Relaxed surfaces of W5Ge3 (I4/mcm)

Miller indices refer to the conventional cell with roughly a = 9.9 Å, c = 5.1 Å. A slab's termination, or an adsorbate's site, needn't be the most stable one. Unless it was free, the lattice is the bulk crystal's, which may come from another functional.

A (211) slab (24 Ge and 40 W atoms), relaxed in r2SCAN:
64
Lattice="7.3832 0 0 -2.552 9.9119 0 0 0 28.0091" pbc="T T F"
Ge 3.29 5.003 7.323
W 1.106 3.63 7.839
Ge 6.151 2.36 7.895
Ge -0.992 7.345 7.969
W 3.544 2.113 8.26
W 5.494 4.948 8.746
W 1.214 6.165 8.761
W 0.157 9.658 8.993
W 3.723 6.87 9.305
Ge -2.325 9.064 9.324
W 0.884 1.729 9.504
W 5.338 0.43 9.618
W 2.894 4.026 9.813
Ge 0.178 4.393 10.23
Ge 1.623 8.188 10.496
W 5.499 2.948 10.598
Ge 3.207 1.643 10.837
W -0.735 7.102 10.795
Ge 4.645 5.537 11.278
W 2.008 5.745 11.508
Ge 6.991 0.749 11.551
W 3.808 8.164 11.924
W -0.575 9.607 11.952
W 1.115 2.928 12.126
W 4.534 0.373 12.641
W 3.676 3.613 12.745
W -0.68 5.138 12.762
W 1.143 7.5 13.129
Ge 6.094 2.506 13.167
Ge -1.512 7.754 13.44
W 3.802 6.273 13.848
Ge 2.428 1.703 13.967
Ge 1.553 5.025 14.042
W 0.178 0.455 14.161
Ge 2.94 8.885 14.569
Ge 5.27 4.222 14.842
W 0.285 9.14 14.88
W 4.66 1.59 15.247
W 0.304 3.114 15.264
W -0.554 6.354 15.369
W 2.866 3.8 15.883
W 2.003 7.032 16.058
W 5.003 8.476 16.085
W 1.972 0.983 16.501
Ge 4.373 5.979 16.458
Ge 6.719 1.191 16.731
Ge 0.774 5.085 17.172
W 2.164 9.538 17.214
W 5.865 3.78 17.411
Ge -0.195 8.452 17.514
Ge 3.803 2.334 17.779
W 1.086 2.701 18.196
W -1.358 6.298 18.391
W 3.096 4.999 18.505
Ge 3.753 7.576 18.685
W -2.295 9.77 18.704
W 1.272 6.982 19.016
W 2.767 0.563 19.248
W 5.87 1.78 19.264
W 0.436 4.615 19.749
Ge 2.42 9.295 20.041
Ge 5.213 4.368 20.115
W 2.874 3.098 20.171
Ge 0.691 1.725 20.686

A (312) slab (36 Ge and 60 W atoms), relaxed in r2SCAN:
96
Lattice="7.3832 0 0 -3.4027 16.788 0 0 0 27.3558" pbc="T T F"
Ge 4.142 9.957 7.454
Ge -0.365 7.19 7.565
W 1.969 8.511 7.708
W 4.425 6.968 7.902
W 3.589 4.46 8.361
Ge 1.128 3.652 8.466
Ge -0.147 12.152 8.528
Ge 5.187 2.434 8.745
W -1.046 9.626 8.83
W 6.224 4.928 8.904
W 1.749 6.331 9.013
W 2.063 10.855 9.084
Ge 0.537 0.177 9.448
W 2.771 1.766 9.505
W 3.739 8.561 9.73
W 4.575 11.439 9.746
W 1.912 16.763 9.696
W 1.015 14.28 9.976
Ge 1.036 8.833 10.186
Ge -1.456 13.59 10.205
Ge 4.1 6.05 10.321
W -1.009 7.336 10.308
W -0.262 2.531 10.669
W 3.652 14.774 10.731
Ge 0.471 5.014 10.827
W -0.737 16.105 10.805
W 2.846 3.914 11.004
W 0.112 11.37 11.245
Ge 2.466 12.519 11.187
Ge -1.894 9.754 11.426
W 4.581 1.609 11.559
W 2.853 9.937 11.719
W 5.369 4.39 11.802
W 1.971 7.059 11.799
Ge 1.872 1.754 12.047
W 7.218 0.209 12.178
Ge 1.52 15.815 12.158
W 4.513 7.6 12.517
W 4.68 12.228 12.544
Ge -0.44 6.4 12.713
Ge -2.059 14.761 12.688
W 0.169 9.105 12.802
W 0.336 13.665 12.854
W 0.999 4.126 13.289
Ge 3.272 5.428 13.319
Ge 6.321 2.584 13.396
W -0.56 16.758 13.646
W 3.687 2.787 13.698
W 1.995 11.352 13.657
W 2.84 14.17 13.71
Ge 2.41 8.712 14.037
Ge -0.639 11.556 13.96
W 4.683 10.014 14.067
W 5.346 0.475 14.502
W 5.512 5.035 14.554
Ge -1.262 7.74 14.643
Ge -3.045 16.167 14.668
W 1.002 1.912 14.812
W 1.169 6.54 14.839
W -1.536 13.931 15.178
Ge 0.759 15.113 15.198
Ge 3.81 12.386 15.309
W 2.829 4.203 15.637
W 3.71 7.081 15.557
W 0.313 9.75 15.553
W 1.101 12.531 15.797
Ge 0.192 4.386 15.93
W 5.57 2.77 16.111
Ge 3.215 1.621 16.169
W 2.836 10.225 16.352
Ge 5.211 9.126 16.529
W 3.017 14.823 16.551
W -1.372 16.154 16.625
W -1.439 11.609 16.687
W -0.693 6.804 17.048
Ge 1.582 8.09 17.035
Ge 7.138 0.55 17.151
Ge 4.646 5.307 17.17
W 1.264 16.648 17.38
W 1.107 2.701 17.61
W 1.943 5.579 17.626
W 0.368 14.165 17.66
W 2.911 12.374 17.85
Ge -2.238 13.963 17.907
W 3.619 3.285 18.272
W 3.933 7.809 18.343
W -0.656 4.514 18.526
W -0.542 9.212 18.452
Ge 0.495 11.706 18.611
Ge 5.829 1.988 18.828
Ge 4.554 10.488 18.89
W 2.093 9.68 18.995
W 1.257 7.172 19.453
W 3.713 5.629 19.648
Ge -1.336 6.95 19.791
Ge 1.539 4.183 19.902

A (111) slab (36 Ge and 60 W atoms), relaxed in r2SCAN:
96
Lattice="11.0266 0 0 -2.2784 10.7886 0 0 0 26.9329" pbc="T T F"
Ge 8.028 1.041 7.396
Ge 4.054 1.216 7.856
Ge 1.676 3.039 8.043
Ge 4.968 4.992 8.038
Ge 0.769 7.283 8.012
Ge -1.704 10.265 8.082
W 7.452 5.658 8.379
W 9.283 7.662 8.393
W 4.031 10.078 8.395
W 10.475 1.852 8.476
W -0.249 4.831 8.542
Ge 8.535 3.434 8.6
W 2.382 5.46 8.562
W 0.817 9.753 8.742
W 6.062 2.648 8.774
W 4.762 7.657 8.98
W 6.69 9.968 8.997
W 2.047 1.141 9.977
W 3.667 3.201 9.962
Ge 7.159 7.638 10.015
W 2.457 8.168 10.05
W 7.844 1.3 10.186
W 4.944 0.475 10.282
W 9.412 5.8 10.406
Ge 10.622 0.39 10.485
Ge 3.919 5.76 10.497
W 6.486 5.204 10.649
W -1.607 8.764 10.658
W -0.609 3.108 10.788
W 1.2 5.297 10.83
Ge 4.637 9.641 10.871
Ge 5.846 2.791 11.41
Ge 0.629 9.852 11.388
Ge 1.723 3.048 11.988
W 5.279 7.443 12.023
W 6.959 9.516 12.032
W 8.096 3.771 12.248
W 0.086 7.456 12.262
W 3.819 1.38 12.422
Ge 9.328 1.381 12.444
Ge 2.67 6.786 12.435
W 8.174 6.786 12.437
W 0.9 0.701 12.714
W 3.834 4.362 12.717
W 6.721 0.786 12.814
Ge -0.806 5.103 12.844
W 2.75 9.425 12.787
Ge 6.107 5.424 13.467
Ge 9.111 9.06 13.466
W -0.251 2.909 14.119
W 1.441 5.058 14.146
Ge 4.997 9.381 14.089
W 5.57 2.994 14.219
W 0.357 10.122 14.216
W 2.65 2.314 14.511
Ge 8.168 2.314 14.489
Ge 1.521 7.697 14.498
W 7.044 7.698 14.496
W 4.105 7.028 14.671
W 7.122 10.713 14.685
Ge 4.747 0.647 14.945
W 8.259 4.967 14.901
W -1.087 7.041 14.91
Ge 0.624 0.904 15.523
Ge 3.562 4.632 15.544
W 7.078 0.587 16.145
Ge -0.446 4.842 16.062
W 2.991 9.187 16.103
W 5.799 5.72 16.275
W 8.732 9.28 16.284
Ge 6.875 3.305 16.448
Ge 0.272 8.724 16.436
W 5.806 8.684 16.527
W 9.653 2.395 16.747
W 1.526 3.22 16.651
W 1.734 6.315 16.883
Ge 8.059 6.845 16.918
W 2.803 0.494 16.971
W 4.422 2.554 16.956
W 8.528 4.515 17.936
W -0.57 6.827 17.953
W 0.408 1.047 18.159
W 3.375 4.73 18.191
Ge 8.962 0.261 18.333
W 1.81 9.024 18.371
W 4.44 9.652 18.391
W 7.021 1.843 18.457
W 0.16 4.406 18.538
W 5.935 6.822 18.54
W 7.766 8.826 18.554
Ge 4.793 0.656 18.89
Ge 5.896 4.218 18.851
Ge 3.422 7.201 18.921
Ge -0.777 9.491 18.895
Ge 2.416 2.479 19.077
Ge 9.469 2.654 19.537
